Relaxed surfaces of Ba2IrO5 (Pnma)

Miller indices refer to the conventional cell with roughly a = 7.5 Å, b = 5.8 Å, c = 11.7 Å. A slab's termination, or an adsorbate's site, needn't be the most stable one. Unless it was free, the lattice is the bulk crystal's, which may come from another functional.

A (121) slab (32 Ba, 16 Ir and 80 O atoms), relaxed in r2SCAN+rVV10 with the first 58 atoms held:
128
Lattice="13.6054 0 0 -5.7943 13.5495 0 0 0 27.5498" pbc="T T F"
O -0.88 5.191 11.66
O 5.821 11.786 11.742
Ba 3.135 11.851 11.712
Ba 5.914 4.906 11.79
Ir 7.777 11.649 11.805
O -3.947 11.723 11.771
Ba 1.82 4.746 11.864
O -0.483 7.872 11.934
O 9.217 1.135 12.017
O 0.688 10.823 12.185
Ba 10.165 3.857 12.273
O 0 0 12.489
O 6.803 0 12.489
O -2.897 6.775 12.489
O 3.906 6.775 12.489
Ba -2.354 9.693 12.705
O 7.123 2.727 12.793
O 8.294 5.678 13.044
O -1.406 12.414 12.961
Ba 5.991 8.803 13.114
O 1.99 1.764 13.236
O 11.758 1.827 13.207
Ir 0.034 1.9 13.173
Ba 1.897 8.643 13.188
Ba 4.676 1.699 13.266
O 8.691 8.359 13.318
Ir 8.091 1.177 13.506
O 7.728 11.071 13.579
O 3.822 4.334 13.662
O 0.084 3.624 13.888
Ir 9.42 6.781 14.044
O 3.989 10.436 13.971
O 3.025 13.148 14.231
O 5.753 6.131 14.343
O 1.916 6.194 14.314
Ba -0.77 6.259 14.284
Ir 3.872 6.058 14.377
Ba 5.726 12.704 14.436
Ba -3.786 12.864 14.362
O 9.217 2.28 14.506
O -0.483 9.093 14.589
O 10.388 5.231 14.757
Ba 0.465 11.815 14.845
O 0 1.183 15.061
O 6.803 1.183 15.061
O -2.897 7.958 15.061
O 3.906 7.958 15.061
Ba 7.346 4.101 15.277
O -2.577 10.684 15.365
O 8.294 6.822 15.533
O 4.389 0.086 15.616
Ba 2.086 3.211 15.686
Ir 3.94 9.858 15.745
Ba 11.597 3.051 15.759
O 5.895 9.722 15.808
Ba 8.581 9.656 15.838
O 2.058 9.784 15.779
O 4.786 2.767 15.89
O 10.393 4.645 7.546
O 3.267 1.792 8.13
O 8.532 2.593 8.203
Ba 2.164 6.477 8.363
O 4.101 8.192 8.832
Ir 9.496 3.979 8.897
O 5.36 3.419 9.138
Ir 3.606 3.148 9.162
O 1.93 3.99 9.152
Ba -0.8 4.094 9.295
O -0.385 6.665 9.412
Ba 5.889 10.111 9.538
O 10.612 2.763 9.78
Ba 0.117 9.432 9.893
O 10.663 5.583 10.029
O 3.909 5.746 10.015
O 7.672 12.418 10.008
Ba 7.121 1.517 10.09
O 1.127 12.365 10.05
O 8.246 4.47 10.155
O -2.454 8.338 10.235
Ba 2.218 0.313 10.548
O -1.415 11.327 10.472
O 2.114 7.635 10.572
Ir 4.043 7.557 10.597
Ba 8.722 7.361 10.744
O 5.984 7.488 10.734
O 4.798 0.479 10.789
Ba 11.695 0.676 10.797
Ir -1.618 6.766 10.884
O 3.609 3.093 11.02
O 7.707 9.885 11.127
O 0.085 2.419 11.339
O 4.065 9.373 11.255
Ir -0.254 12.388 11.425
Ir -1.635 9.119 16.124
O 3.821 5.539 16.211
O 7.651 12.134 16.295
O 4.01 11.622 16.423
O 0.296 4.865 16.53
Ir 5.524 1.192 16.665
O 11.527 0.47 16.816
Ba 8.789 0.597 16.805
Ba 5.815 7.281 16.753
O -0.893 7.479 16.76
O 1.792 0.322 16.977
Ir -0.138 0.4 16.953
Ba 1.688 7.644 17.002
O -0.474 10.18 17.078
O 0.565 13.169 17.315
O 9.264 3.486 17.396
O -0.002 2.212 17.535
O 6.849 2.374 17.52
Ba 10.389 6.441 17.46
O -3.016 9.141 17.5
O 4.045 9.089 17.542
Ba -2.005 12.075 17.657
O 6.899 5.195 17.767
Ba 5.828 11.396 18.012
O 4.291 1.293 18.137
Ba 4.706 3.864 18.257
O 1.975 3.969 18.398
O -1.455 4.538 18.411
Ir 0.3 4.81 18.388
Ir 8.014 3.979 18.653
O 7.615 13.315 18.718
Ba 1.743 1.481 19.186
O 8.978 5.363 19.349
O 0.636 6.166 19.421
O 7.099 3.323 20

A (010) slab (16 Ba, 8 Ir and 40 O atoms), relaxed in r2SCAN+rVV10 with the first 26 atoms held:
64
Lattice="7.2895 0 0 0 11.4878 0 0 0 27.1235" pbc="T T F"
O 5.134 0.989 12.146
Ba 0.111 2.449 12.146
Ba 3.755 3.295 12.146
O 1.489 4.755 12.146
Ir 2.41 6.487 12.146
Ba 6.098 6.657 12.146
O 3.487 8.032 12.146
O 7.131 9.199 12.146
Ba 2.453 10.574 12.146
Ir 6.055 10.745 12.146
O 1.314 7.124 13.516
O 4.959 10.108 13.516
O 0 0 13.562
O 2.331 1.38 13.607
O 5.976 4.364 13.607
O 3.645 5.744 13.562
Ir 1.234 0.743 14.977
Ba 4.836 0.913 14.977
O 0.158 2.289 14.977
O 3.803 3.455 14.977
Ba 1.192 4.83 14.977
Ir 4.879 5.001 14.977
O 5.801 6.733 14.977
Ba 3.534 8.193 14.977
Ba 7.179 9.039 14.977
O 2.156 10.499 14.977
O 2.049 1.53 7.966
O 6.265 4.838 7.969
O 7.055 11.325 8.239
O 4.045 3.646 9.009
Ba 4.659 1.041 9.16
Ba 1.402 4.107 9.173
Ir 1.069 0.736 9.275
Ir 5.138 5.119 9.332
O 5.678 6.982 9.404
O 2.216 10.584 9.386
O 7.129 2.194 9.494
Ba 7.234 9.119 9.459
Ba 3.512 8.317 9.578
O 2.253 1.653 10.606
O 3.645 5.699 10.67
O 1.372 7.12 10.707
O 4.997 10.131 10.689
O 6.086 4.457 10.752
O 0.118 11.415 10.903
O 3.527 5.671 16.221
O 2.272 1.376 16.416
O 5.937 4.387 16.434
O 4.849 10.2 16.371
O 1.393 7.397 16.518
O 0 11.443 16.454
Ba 0.133 2.573 17.545
O 3.805 7.938 17.631
O 5.256 1.238 17.719
Ba 3.7 3.374 17.664
O 1.429 4.84 17.738
Ir 2.577 6.479 17.849
Ir 5.796 10.863 17.792
Ba 2.243 9.851 17.95
Ba 6.275 6.786 17.964
O 6.889 9.39 18.115
O 3.879 5.581 18.885
O 1.597 7.273 19.158
O 4.669 10.582 19.153
